Relaxed structures from a DFT study of the aqueous equilibrium [WO2(C2H3O2)(OH)3]²⁻ + C2H4O2 ⇌ [WO2(C2H3O2)2(OH)2]²⁻ + H2O; ligand, in any protonation state: acetate

They can include metastable forms and fragments. Learned potentials proposed many of the starting structures.

A dissolved species (4 C, 8 H, 8 O and 1 W atoms, charge -2, singlet), relaxed in B3LYP-D4 in a continuum of water:
21
pbc="F F F"
W -0.754 1.077 -1.274
O 1.401 0.81 -0.585
C 1.955 0.704 0.564
C 3.419 0.326 0.57
O 1.345 0.879 1.649
H 3.86 0.444 1.568
H 3.971 0.93 -0.164
H 3.507 -0.729 0.261
O -0.713 -0.998 -0.449
C -1.361 -1.724 0.395
C -2.706 -1.23 0.885
O -0.908 -2.814 0.802
H -3.187 -1.975 1.531
H -3.356 -1.001 0.027
H -2.568 -0.291 1.442
O -2.466 0.998 -1.629
O -0.958 1.588 0.579
O -0.273 2.598 -2.001
O -0.035 -0.006 -2.756
H -0.169 1.367 1.146
H -0.005 -0.954 -2.557

A dissolved species (4 C, 6 H, 7 O and 1 W atoms, charge -2, singlet), relaxed in B3LYP-D4 in a continuum of water:
18
pbc="F F F"
W -0.853 -1.819 -0.568
O -1.865 0.013 0.394
C -1.627 0.765 -0.604
C -2.021 2.207 -0.603
O -1.01 0.246 -1.586
H -1.183 2.784 -0.177
H -2.196 2.563 -1.627
H -2.906 2.37 0.025
O 0.747 -0.561 0.269
C 1.912 -0.901 0.712
C 2.763 0.257 1.197
O 2.336 -2.069 0.754
H 3.742 -0.088 1.554
H 2.901 0.98 0.378
H 2.237 0.782 2.011
O -2.432 -2.175 -1.295
O 0.289 -2.523 -1.716
O -0.834 -2.83 0.881

A dissolved species (4 C, 8 H, 8 O and 1 W atoms, charge -2, singlet), relaxed in B3LYP-D4 in a continuum of water:
21
pbc="F F F"
W -0.874 1.35 -0.576
O 1.219 0.973 0.18
C 1.738 0.853 1.347
C 3.199 0.47 1.386
O 1.098 1.029 2.411
H 3.585 0.461 2.413
H 3.783 1.173 0.772
H 3.318 -0.53 0.94
O -0.96 -0.772 0.208
C -1.37 -1.926 -0.175
C -2.312 -1.999 -1.362
O -1.03 -2.977 0.413
H -2.564 -3.039 -1.603
H -1.853 -1.514 -2.235
H -3.233 -1.442 -1.132
O -2.526 1.258 -1.137
O -1.218 1.661 1.301
O -0.404 2.982 -1.025
O -0.029 0.423 -2.089
H -0.439 1.457 1.887
H 0.872 0.107 -1.923

A dissolved species (4 C, 8 H, 8 O and 1 W atoms, charge -2, singlet), relaxed in B3LYP-D4 in a continuum of water:
21
pbc="F F F"
W 0.051 -1.207 -1.622
O -0.171 -1.396 0.586
C -1.094 -1.232 1.455
C -0.758 -1.637 2.871
O -2.222 -0.743 1.191
H -0.281 -2.629 2.88
H -0.028 -0.917 3.275
H -1.651 -1.638 3.509
O 0.653 0.719 -0.789
C 1.62 1.509 -1.131
C 1.66 2.817 -0.368
O 2.46 1.249 -2.008
H 0.719 3.365 -0.535
H 1.729 2.612 0.712
H 2.508 3.438 -0.682
O 1.665 -1.913 -1.494
O -1.922 -0.001 -1.264
O 0.019 -0.523 -3.254
O -1.032 -2.61 -1.745
H -2.183 -0.215 -0.311
H -1.739 0.952 -1.277

A dissolved species (4 C, 8 H, 8 O and 1 W atoms, charge -2, singlet), relaxed in B3LYP-D4 in a continuum of water:
21
pbc="F F F"
W 1.321 -1.111 -0.574
O 1.247 0.425 1.108
C 0.379 0.712 2.002
C 0.654 1.949 2.828
O -0.661 0.036 2.205
H 0.608 2.832 2.17
H 1.672 1.902 3.243
H -0.077 2.062 3.639
O -0.257 0.325 -1.237
C -1.478 0.301 -1.647
C -2.053 -1.021 -2.111
O -2.177 1.334 -1.68
H -3.077 -0.896 -2.484
H -1.418 -1.447 -2.901
H -2.048 -1.737 -1.275
O 1.098 -2.145 -1.968
O 2.731 -1.806 0.204
O 2.34 0.366 -1.391
O -0.113 -1.873 0.473
H -0.464 -1.26 1.176
H 1.774 1.051 -1.779

A dissolved species with 12 outer waters (4 C, 32 H, 20 O and 1 W atoms, charge -2, singlet), relaxed in B3LYP-D4 in a continuum of water:
57
pbc="F F F"
W -0.763 0.768 -0.384
O 1.302 0.806 0.485
C 1.88 1.553 1.362
C 3.38 1.441 1.454
O 1.251 2.313 2.133
H 3.807 2.307 1.974
H 3.822 1.331 0.454
H 3.62 0.53 2.027
O -0.797 -0.947 1.075
C -0.899 -2.215 0.895
C -1.102 -3.057 2.127
O -0.808 -2.747 -0.237
H -1.451 -4.063 1.865
H -1.808 -2.569 2.813
H -0.134 -3.141 2.647
O -2.44 0.47 -0.759
O -1.162 1.745 1.27
O -0.323 2.118 -1.419
O 0.069 -0.592 -1.503
H -0.338 2.075 1.728
H -0.188 -1.509 -1.224
O 2.226 2.364 -2.573
H 1.362 2.381 -2.109
H 2.464 1.406 -2.562
O 0.076 -0.223 3.607
H -0.277 -0.439 2.713
H 0.376 0.696 3.521
O 1.274 2.622 -5.132
H 1.694 2.54 -4.237
H 1.618 1.871 -5.639
O -4.207 -0.642 1.175
H -3.788 -0.226 1.961
H -3.649 -0.323 0.437
O 2.543 -0.382 -2.583
H 3.165 -0.733 -1.929
H 1.65 -0.513 -2.171
O -2.846 0.769 3.199
H -2.244 1.147 2.512
H -2.247 0.226 3.737
O -3.128 3.67 0.991
H -2.42 2.993 1.087
H -3.745 3.474 1.712
O 2.478 -1.746 0.499
H 3.408 -1.605 0.27
H 2.059 -0.864 0.383
O -1.042 -5.44 -0.701
H -0.948 -4.481 -0.487
H -0.417 -5.885 -0.111
O -1.891 -0.575 -4.382
H -2.513 -0.609 -5.123
H -1.668 0.384 -4.288
O 2.358 -1.845 3.318
H 1.582 -1.266 3.486
H 2.435 -1.852 2.339
O -1.249 2.085 -4.062
H -0.4 2.267 -4.53
H -1.003 2.136 -3.113

A dissolved species with 12 outer waters (4 C, 32 H, 20 O and 1 W atoms, charge -2, singlet), relaxed in B3LYP-D4 in a continuum of water:
57
pbc="F F F"
W -0.871 0.478 0.192
O 1.288 0.24 0.797
C 1.859 0.086 1.937
C 3.347 -0.158 1.909
O 1.236 0.123 3.025
H 3.765 -0.191 2.922
H 3.84 0.631 1.323
H 3.541 -1.115 1.399
O -0.913 -1.483 1.208
C -1.573 -2.116 2.103
C -2.875 -1.536 2.603
O -1.163 -3.213 2.555
H -3.32 -2.174 3.376
H -3.574 -1.432 1.76
H -2.698 -0.527 3
O -2.601 0.395 -0.186
O -1.001 1.109 1.997
O -0.42 1.997 -0.579
O -0.236 -0.714 -1.185
H -0.284 0.771 2.597
H 0.371 -1.47 -0.962
O 1.116 -0.144 -3.499
H 0.483 -0.277 -2.756
H 1.017 0.799 -3.76
O -4.603 1.459 1.402
H -4.464 1.041 2.264
H -3.893 1.08 0.837
O 1.389 -3.636 1.865
H 1.565 -4.589 1.885
H 0.416 -3.538 2.075
O -3.537 -2.136 -0.996
H -3.22 -1.259 -0.689
H -2.857 -2.751 -0.682
O 0.922 2.58 -4.08
H 0.031 2.834 -3.717
H 0.941 2.899 -4.995
O -3.376 1.177 -2.759
H -4.288 1.498 -2.706
H -3.156 0.896 -1.842
O -1.4 3.166 -2.821
H -2.138 2.531 -2.964
H -1.029 2.858 -1.96
O 1.704 3.729 -0.027
H 0.927 3.139 -0.125
H 2.256 3.489 -0.806
O 2.996 0.14 -1.443
H 2.4 -0.038 -2.206
H 2.392 0.194 -0.669
O 3.086 2.815 -2.282
H 2.357 2.796 -2.941
H 3.146 1.883 -1.968
O 1.984 -2.312 4.322
H 1.744 -1.406 4.041
H 1.863 -2.835 3.501
O 1.578 -2.667 -0.721
H 2.372 -2.112 -0.779
H 1.556 -3 0.209
